Relaxed crystal structures

Zr3Ni6Al2 (Im-3m), relaxed in r2SCAN:
{"group": "Im-3m", "cell": {"a": 8.542}, "sites": [["Zr", "12e", 0.2793, 0, 0], ["Ni", "24h", 0, 0.3417, 0.3417], ["Al", "8c", 0.25, 0.25, 0.25]]}

Zr6O (P-31m), no spin, relaxed in r2SCAN:
{"group": "P-31m", "cell": {"a": 5.649, "c": 5.184}, "sites": [["Zr", "6k", 0.3303, 0, 0.2535], ["O", "1a", 0, 0, 0]]}

Zr6F (P-31m), no spin, relaxed in r2SCAN:
{"group": "P-31m", "cell": {"a": 5.671, "c": 5.253}, "sites": [["Zr", "6k", 0.3405, 0, 0.2596], ["F", "1a", 0, 0, 0]]}
